Relaxed surfaces of Ta5C3N3 (C2/m)

Miller indices refer to the conventional cell with roughly a = 5.4 Å, b = 9.3 Å, c = 10.1 Å, beta = 100.2°. A slab's termination, or an adsorbate's site, needn't be the most stable one. Unless it was free, the lattice is the bulk crystal's, which may come from another functional.

A (101) slab (30 C, 30 N and 50 Ta atoms), relaxed in PBEsol:
110
Lattice="9.3427 0 0 0 12.2491 0 0 0 23.9182" pbc="T T F"
C 1.558 1.594 7.54
C 4.671 1.562 7.491
C 7.785 1.594 7.54
C 1.561 4.712 7.468
C 4.671 4.725 7.461
C 7.782 4.712 7.468
N 1.424 10.904 7.478
N 7.919 10.904 7.478
N 1.447 7.762 7.641
N 7.896 7.762 7.641
Ta 3.119 3.116 7.684
Ta 6.224 3.116 7.684
Ta 0 3.169 7.714
Ta 0 6.22 7.729
Ta 3.102 6.251 7.679
Ta 6.241 6.251 7.679
N 4.671 7.571 7.655
Ta 3.056 12.22 7.718
Ta 6.286 12.22 7.718
Ta 0 0.151 7.848
Ta 0 9.477 7.776
N 4.671 11 7.779
Ta 4.671 7.86 9.641
N 3.156 0.14 9.659
N 6.187 0.14 9.659
C 3.137 3.164 9.741
C 6.206 3.164 9.741
C 3.112 6.271 9.745
C 6.231 6.271 9.745
Ta 1.72 7.95 9.742
Ta 7.622 7.95 9.742
N 0 9.293 9.725
N 0 0.218 9.837
Ta 1.629 1.613 9.83
Ta 7.714 1.613 9.83
C 0 3.146 9.781
Ta 1.575 4.677 9.819
Ta 4.671 4.714 9.786
Ta 7.768 4.677 9.819
C 0 6.296 9.757
N 3.167 9.375 9.846
N 6.175 9.375 9.846
Ta 4.671 10.76 9.824
Ta 4.671 1.651 9.913
N 1.477 1.706 11.937
N 7.866 1.706 11.937
Ta 3.028 3.135 11.898
Ta 6.314 3.135 11.898
C 1.561 7.876 11.915
C 4.671 7.886 11.936
C 7.782 7.876 11.915
Ta 0 9.388 11.851
N 4.671 10.895 11.92
Ta 0 0.194 11.959
N 4.671 1.743 11.998
C 1.561 4.761 12.003
C 4.671 4.751 11.982
C 7.782 4.761 12.003
Ta 0 6.319 11.959
Ta 3.098 6.319 11.959
Ta 6.244 6.319 11.959
Ta 3.028 9.503 12.02
Ta 6.314 9.503 12.02
N 1.477 10.931 11.981
N 7.866 10.931 11.981
Ta 0 3.25 12.067
Ta 4.671 10.987 14.005
N 0 0.171 14.081
Ta 4.671 1.877 14.094
N 3.167 3.263 14.072
N 6.175 3.263 14.072
Ta 4.671 7.924 14.132
Ta 1.575 7.961 14.099
Ta 7.768 7.961 14.099
C 0 9.491 14.137
Ta 1.629 11.025 14.088
Ta 7.714 11.025 14.088
N 0 3.344 14.194
Ta 1.72 4.688 14.176
Ta 7.622 4.688 14.176
C 0 6.341 14.161
C 3.112 6.367 14.173
C 6.231 6.367 14.173
C 3.137 9.474 14.177
C 6.206 9.474 14.177
N 3.156 0.249 14.259
N 6.187 0.249 14.259
Ta 4.671 4.778 14.277
Ta 0 0.238 16.07
N 4.671 1.638 16.14
Ta 0 3.16 16.142
Ta 3.056 0.418 16.2
Ta 6.286 0.418 16.2
Ta 0 6.418 16.189
Ta 3.102 6.386 16.239
Ta 6.241 6.386 16.239
Ta 0 9.468 16.204
Ta 3.119 9.522 16.234
Ta 6.224 9.522 16.234
N 1.447 4.876 16.277
N 7.896 4.876 16.277
N 4.671 5.066 16.264
N 1.424 1.733 16.441
N 7.919 1.733 16.441
C 1.558 11.043 16.378
C 7.785 11.043 16.378
C 4.671 11.076 16.427
C 1.561 7.925 16.451
C 4.671 7.913 16.458
C 7.782 7.925 16.451

A (13-3) slab (30 C, 30 N and 50 Ta atoms), relaxed in PBEsol:
110
Lattice="9.3421 0 0 -3.1276 12.2636 0 0 0 23.9589" pbc="T T F"
C 1.562 1.57 7.501
C 1.57 4.742 7.483
C 4.665 4.729 7.491
C 7.798 4.73 7.507
N 1.691 10.937 7.494
N 4.533 10.943 7.495
C 4.684 1.615 7.574
C 7.788 1.614 7.579
N 1.671 7.79 7.647
Ta 0.008 3.138 7.707
Ta 3.124 3.138 7.708
Ta 6.239 3.192 7.732
Ta 3.122 6.243 7.735
Ta 0.025 6.293 7.707
Ta 6.216 6.281 7.715
N -1.559 7.586 7.673
N 4.57 7.783 7.655
Ta 6.177 12.239 7.736
Ta 0.034 12.254 7.738
Ta 3.11 9.496 7.79
N -1.564 11.019 7.797
Ta 6.232 0.158 7.868
N 0.051 0.147 9.678
N 3.077 0.144 9.682
Ta -1.552 7.873 9.684
Ta 1.388 7.98 9.743
N 3.115 9.328 9.741
C -0.005 3.187 9.762
C 3.12 3.186 9.763
C 6.247 3.163 9.791
Ta 1.552 4.687 9.822
Ta 4.672 4.704 9.845
Ta 7.814 4.754 9.832
C 0.017 6.293 9.773
C 3.111 6.319 9.765
C 6.229 6.281 9.773
Ta 4.831 7.968 9.761
N 6.239 0.248 9.856
Ta 4.587 1.617 9.861
Ta 7.888 1.616 9.859
Ta 1.565 1.685 9.928
N -0.05 9.402 9.862
N 6.277 9.396 9.87
Ta -1.559 10.784 9.858
Ta 3.115 9.414 11.846
Ta -0.074 3.149 11.921
Ta 3.205 3.157 11.918
C 1.562 7.889 11.932
C 4.662 7.892 11.932
N -1.57 10.921 11.935
Ta 6.236 0.202 11.979
N 1.571 1.746 12.024
N 4.75 1.712 11.957
N 7.713 1.716 11.951
C 1.564 4.763 12.006
C 4.681 4.775 12.027
C 7.782 4.778 12.026
Ta 0.001 6.333 11.979
Ta 3.131 6.309 11.974
Ta 6.212 6.358 11.985
C -1.563 7.904 11.953
Ta 0.076 9.518 12.038
Ta 6.138 9.51 12.041
N 1.631 10.951 12.008
N 4.593 10.955 12.002
Ta 6.229 3.252 12.113
Ta -1.564 10.982 14.031
N 6.232 0.156 14.103
Ta 1.561 1.883 14.101
N 0.052 3.265 14.097
N 3.067 3.271 14.089
Ta 1.529 7.913 14.127
Ta -1.551 7.98 14.137
Ta 4.671 7.963 14.113
Ta 4.757 11.05 14.098
Ta 1.456 11.051 14.099
N 6.229 3.339 14.218
Ta 4.512 4.699 14.198
Ta 7.956 4.687 14.216
C 6.233 6.348 14.194
C -0.015 6.374 14.186
C 3.114 6.386 14.186
C 0.006 9.48 14.197
C 3.096 9.504 14.168
C 6.224 9.481 14.196
N 0.052 0.26 14.277
N 3.078 0.256 14.28
Ta 1.554 4.794 14.275
Ta 6.24 0.246 16.09
Ta -0.033 0.413 16.22
Ta 3.166 0.428 16.223
N 1.565 1.648 16.161
Ta 6.234 3.171 16.169
Ta 3.128 6.386 16.244
Ta 6.222 6.424 16.224
Ta 3.104 9.475 16.227
N 4.774 4.884 16.303
N 7.673 4.877 16.312
N 1.561 5.081 16.286
Ta -0.024 6.374 16.252
Ta -0.006 9.529 16.252
Ta 6.219 9.529 16.251
C 1.556 11.052 16.38
C 4.659 11.052 16.385
N 4.81 1.724 16.463
N 7.652 1.73 16.465
C -1.568 7.925 16.476
C 1.545 7.937 16.452
C 4.679 7.938 16.467
C -1.561 11.097 16.457

A (001) slab (12 C, 12 N and 20 Ta atoms), relaxed in PBEsol with the first 22 atoms held:
44
Lattice="5.3936 0 0 2.6968 4.6713 0 0 0 33.4969" pbc="T T F"
Ta 3.612 0 12.414
Ta 0.915 1.577 12.414
Ta 3.612 3.094 12.414
C 0.022 0 13.702
C 2.711 1.56 13.692
C 5.408 3.112 13.692
Ta 1.924 0 14.985
Ta 4.447 1.652 15.014
Ta 1.75 3.02 15.014
N 3.706 0 16.119
N 0.874 1.481 16.114
N 3.57 3.191 16.114
Ta 0.024 0 17.378
N 1.736 0 18.636
N 4.569 1.481 18.641
N 1.872 3.191 18.641
Ta 0.996 1.652 19.742
Ta 3.692 3.02 19.742
Ta 3.519 0 19.77
C 0.027 0 21.054
C 2.731 1.56 21.063
C 5.428 3.112 21.063
Ta 1.817 0 7.774
N 3.588 0 8.603
N 0.934 1.533 8.6
N 3.63 3.138 8.6
Ta 5.277 0 9.838
Ta 2.793 1.681 9.821
Ta 5.489 2.991 9.821
C 1.809 0 11.108
C 4.516 1.554 11.15
C 1.819 3.117 11.15
Ta 1.84 0 22.296
Ta 4.52 1.573 22.296
Ta 1.823 3.099 22.296
C 3.626 0 23.621
C 0.931 1.557 23.623
C 3.628 3.114 23.623
Ta 0.031 0 24.993
Ta 2.727 1.557 25.017
Ta 5.424 3.114 25.017
N 1.828 0 25.907
N 4.526 1.557 25.907
N 1.829 3.115 25.907
